Relaxed surfaces of Nb5Si3 (I4/mcm)

Miller indices refer to the conventional cell with roughly a = 6.5 Å, c = 11.8 Å. A slab's termination, or an adsorbate's site, needn't be the most stable one. Unless it was free, the lattice is the bulk crystal's, which may come from another functional.

A (213) slab (100 Nb and 60 Si atoms), relaxed in PBEsol:
160
Lattice="14.6424 0 0 -2.9285 14.7171 0 0 0 26.5272" pbc="T T F"
Nb 11.7 14.402 7.577
Si 6.968 0.686 8.095
Si 10.533 0.659 8.132
Si 5.495 8.049 8.097
Si 9.117 8.017 8.14
Si 8.781 4.114 8.159
Si 7.333 11.488 8.154
Nb 4.5 5.696 8.363
Nb 3.044 13.043 8.355
Si 1.857 1.151 8.487
Nb -0.042 2.964 8.46
Nb -1.484 10.428 8.473
Nb 4.427 0.73 8.59
Si 12.824 1.145 8.563
Nb 1.06 5.9 8.616
Nb 2.939 8.102 8.574
Si 0.352 8.447 8.604
Si 11.417 8.49 8.597
Nb -0.51 13.28 8.629
Nb 6.363 3.265 8.737
Nb 4.902 10.623 8.729
Nb 9.195 13.332 8.726
Nb 11.184 3.175 8.836
Nb 10.606 5.954 8.778
Nb 9.742 10.525 8.83
Nb 7.324 6.28 8.889
Nb 5.849 13.633 8.896
Si 13.126 5.005 9.125
Nb 2.895 3.552 9.196
Nb 1.433 10.872 9.202
Si 11.641 12.376 9.193
Nb 8.771 1.805 9.629
Nb 7.317 9.172 9.604
Nb 14.627 0.056 10.324
Nb 13.134 7.413 10.257
Si 2.941 5.891 10.427
Si 1.471 13.239 10.4
Si 4.722 2.372 10.535
Si 3.262 9.731 10.541
Si 1.102 2.394 10.619
Si -0.373 9.75 10.629
Nb 6.358 0.345 10.749
Nb 8.777 4.677 10.731
Nb 7.317 12.038 10.733
Nb 11.25 0.364 10.762
Nb 13.169 2.631 10.849
Nb 4.897 7.705 10.752
Nb 9.782 7.717 10.755
Nb 11.706 9.989 10.869
Nb 5.383 4.917 11.03
Nb 0.483 4.951 11.04
Nb 3.926 12.278 11.026
Nb 2.906 0.61 11.138
Nb 1.445 7.975 11.145
Nb -0.982 12.306 11.081
Si 6.992 2.842 11.203
Si 10.593 2.813 11.212
Si 5.534 10.201 11.194
Si 9.127 10.172 11.206
Nb 11.698 5.223 11.442
Si 7.327 6.779 11.512
Nb 10.232 12.573 11.475
Si 5.868 14.142 11.512
Nb 2.93 3.47 12.08
Nb 1.463 10.837 12.081
Si 13.187 0.269 12.676
Nb 8.771 1.808 12.739
Si 11.731 7.627 12.654
Nb 7.307 9.165 12.735
Si 13.5 4.141 12.936
Si 9.879 4.183 13.026
Nb 2.925 6.373 13.017
Si 8.411 11.539 13.028
Si 12.045 11.497 12.966
Nb 1.465 13.728 13.004
Nb 0.496 2.082 13.11
Nb 5.36 2.061 13.107
Nb -0.968 9.441 13.127
Nb 3.894 9.42 13.108
Nb 7.32 4.374 13.265
Nb 5.858 11.725 13.262
Nb -0.496 6.658 13.4
Nb 9.284 6.68 13.419
Nb -1.961 14.017 13.418
Nb 7.818 14.038 13.42
Nb 11.714 2.371 13.523
Si 4.767 4.561 13.499
Nb 10.253 9.727 13.51
Si 3.299 11.917 13.501
Si 1.133 4.602 13.562
Si -0.322 11.958 13.591
Nb 5.871 6.934 13.793
Nb 4.407 14.291 13.789
Si 2.92 1.113 13.852
Si 1.448 8.473 13.873
Nb 11.715 5.263 14.446
Nb 10.248 12.629 14.448
Si 7.31 1.957 15.016
Si 5.851 9.32 15.015
Nb 2.946 3.526 15.052
Nb 1.48 10.877 15.085
Si 4.051 5.927 15.321
Si 7.644 5.899 15.333
Si 2.585 13.287 15.315
Si 6.186 13.257 15.324
Nb 13.201 0.772 15.389
Nb -0.482 3.793 15.446
Nb 11.733 8.125 15.383
Nb 9.252 3.821 15.501
Nb -1.947 11.149 15.487
Nb 7.795 11.183 15.497
Nb 1.472 6.11 15.658
Nb 0.009 13.468 15.679
Nb 4.857 1.018 15.765
Nb 9.749 1.037 15.778
Nb 5.861 4.062 15.794
Nb 3.396 8.382 15.772
Nb 8.281 8.394 15.775
Nb 4.401 11.423 15.796
Si -1.092 6.349 15.899
Si -2.566 13.705 15.908
Si 9.916 6.368 15.986
Si 8.456 13.727 15.992
Si 11.707 2.86 16.128
Si 10.237 10.208 16.1
Nb 1.48 1.326 16.203
Nb 0.044 8.686 16.27
Nb 5.861 6.927 16.923
Nb 4.407 14.295 16.898
Si 1.537 3.724 17.334
Nb 11.745 5.228 17.325
Nb 10.283 12.547 17.331
Si 0.052 11.094 17.402
Nb 7.329 2.467 17.632
Nb 5.854 9.82 17.638
Nb 3.436 5.574 17.697
Nb 2.572 10.146 17.75
Nb 1.994 12.925 17.691
Nb 3.983 2.767 17.801
Nb 8.276 5.476 17.798
Nb 6.815 12.834 17.79
Nb 11.679 0.652 17.937
Nb 13.688 2.82 17.898
Si 1.761 7.609 17.93
Si 12.826 7.652 17.923
Nb 12.118 10.2 17.911
Si 3.283 0.237 17.964
Si 14.25 0.231 18.04
Nb 10.239 7.997 17.953
Nb 0.02 5.672 18.054
Nb -1.423 13.136 18.067
Nb 10.135 3.056 18.172
Nb 8.678 10.403 18.164
Si 5.573 0.724 18.395
Si 9.139 0.696 18.432
Si 5.845 4.611 18.373
Si 4.062 8.082 18.388
Si 7.683 8.051 18.431
Si 4.397 11.985 18.368
Nb 1.478 1.697 18.95

A (211) slab (80 Nb and 48 Si atoms), relaxed in PBEsol:
128
Lattice="11.9185 0 0 1.3471 14.945 0 0 0 26.1494" pbc="T T F"
Si 10.753 6.883 7.648
Si 2.044 8.798 7.631
Nb 4.415 9.795 7.571
Si 1.3 1.342 7.721
Si 11.419 14.318 7.669
Nb 10.687 1.843 8.086
Nb 11.378 9.391 8.115
Si 5.854 7.538 8.156
Si 6.53 14.894 8.217
Nb 7.777 0.26 8.547
Nb 8.473 7.765 8.536
Nb 3.935 5.701 8.574
Nb 4.786 12.958 8.551
Nb 7.193 5.137 8.753
Nb 7.806 12.545 8.759
Nb 1.177 6.547 8.879
Nb 1.865 13.997 8.858
Nb 1.124 3.701 8.997
Nb 1.894 11.128 8.979
Nb 10.249 4.858 9.223
Nb 10.922 12.312 9.237
Si 8.593 2.684 9.386
Nb 6.602 9.793 9.394
Si 9.258 10.144 9.436
Nb 5.979 2.2 9.492
Si 3.555 3.255 9.549
Nb 2.977 0.72 9.725
Nb 3.667 8.237 9.736
Si 4.231 10.758 9.849
Si 0.44 1.393 9.922
Si 1.137 8.883 9.916
Nb 10.107 0.154 10.23
Nb 10.789 7.655 10.218
Si 5.394 4.567 10.471
Si 8.568 6.324 10.534
Si 9.235 13.773 10.544
Si 6.103 12.054 10.595
Nb 6.038 7.059 10.791
Nb 6.718 14.532 10.832
Si 12.252 5.186 10.99
Si 12.937 12.643 10.97
Nb 10.703 2.944 11.238
Nb 3.036 5.418 11.192
Nb 3.712 12.92 11.244
Nb 11.389 10.418 11.252
Nb 1.813 2.741 11.612
Nb 7.74 4.105 11.551
Nb 8.429 11.574 11.585
Nb 7.744 1.272 11.696
Nb 8.409 8.741 11.695
Nb 2.466 10.216 11.673
Nb 4.734 2.515 12.024
Nb 0.574 0.004 12.074
Nb 1.25 7.49 12.071
Nb 5.425 9.985 12.089
Si 3.272 0.269 12.389
Si 3.936 7.721 12.38
Nb 10.156 5.805 12.528
Nb 10.842 13.278 12.535
Si 10.081 0.848 12.717
Si 7.639 6.458 12.734
Si 10.767 8.323 12.697
Si 8.326 13.936 12.768
Nb 5.392 5.246 13.041
Nb 6.074 12.731 13.109
Si 11.957 2.183 13.433
Si 3.141 4.041 13.381
Si 3.828 11.518 13.416
Si 12.619 9.654 13.453
Nb 0.624 4.698 13.614
Nb 1.311 12.171 13.621
Si 6.848 2.762 13.761
Si 7.531 10.256 13.77
Nb 5.385 0.516 14.125
Nb 9.545 3.028 14.075
Nb 6.041 7.991 14.06
Nb 10.217 10.486 14.079
Nb 8.307 0.291 14.538
Nb 2.376 1.76 14.454
Nb 9.001 7.76 14.477
Nb 3.058 9.236 14.454
Nb 3.037 6.402 14.564
Nb 3.727 13.871 14.599
Nb 11.335 0.088 14.912
Nb 7.754 5.056 14.906
Nb 11.997 7.558 14.897
Nb 8.431 12.558 14.958
Si 10.448 5.333 15.179
Si 11.133 12.791 15.159
Nb 4.749 3.444 15.317
Nb 5.429 10.918 15.358
Si 2.232 4.203 15.605
Si 5.364 5.922 15.554
Si 2.899 11.652 15.616
Si 6.073 13.41 15.679
Nb 11.931 2.878 15.92
Nb 12.596 10.322 15.931
Si 9.679 1.638 16.228
Si 10.329 9.093 16.234
Si 7.235 7.219 16.3
Nb 7.142 2.311 16.424
Nb 7.799 9.739 16.414
Si 7.912 14.721 16.6
Nb 4.14 0.831 16.658
Si 2.209 7.832 16.713
Si 1.527 0.347 16.763
Nb 4.865 8.183 16.755
Nb 0.545 5.665 16.912
Nb 1.217 13.118 16.926
Nb 9.573 6.848 17.17
Nb 10.342 14.276 17.152
Nb 9.602 3.979 17.291
Nb 10.29 11.429 17.271
Nb 3.66 5.432 17.39
Nb 4.274 12.84 17.396
Nb 2.343 2.771 17.602
Nb 6.68 5.018 17.599
Nb 2.994 10.211 17.614
Nb 7.531 12.276 17.575
Si 4.937 3.082 17.932
Nb 12.007 8.585 18.034
Si 5.613 10.439 17.993
Nb 11.351 1.189 18.063
Si 8.82 1.689 18.429
Si 11.967 3.658 18.48
Si 9.422 9.178 18.519
Si 12.632 11.093 18.501
Nb 7.051 8.181 18.579
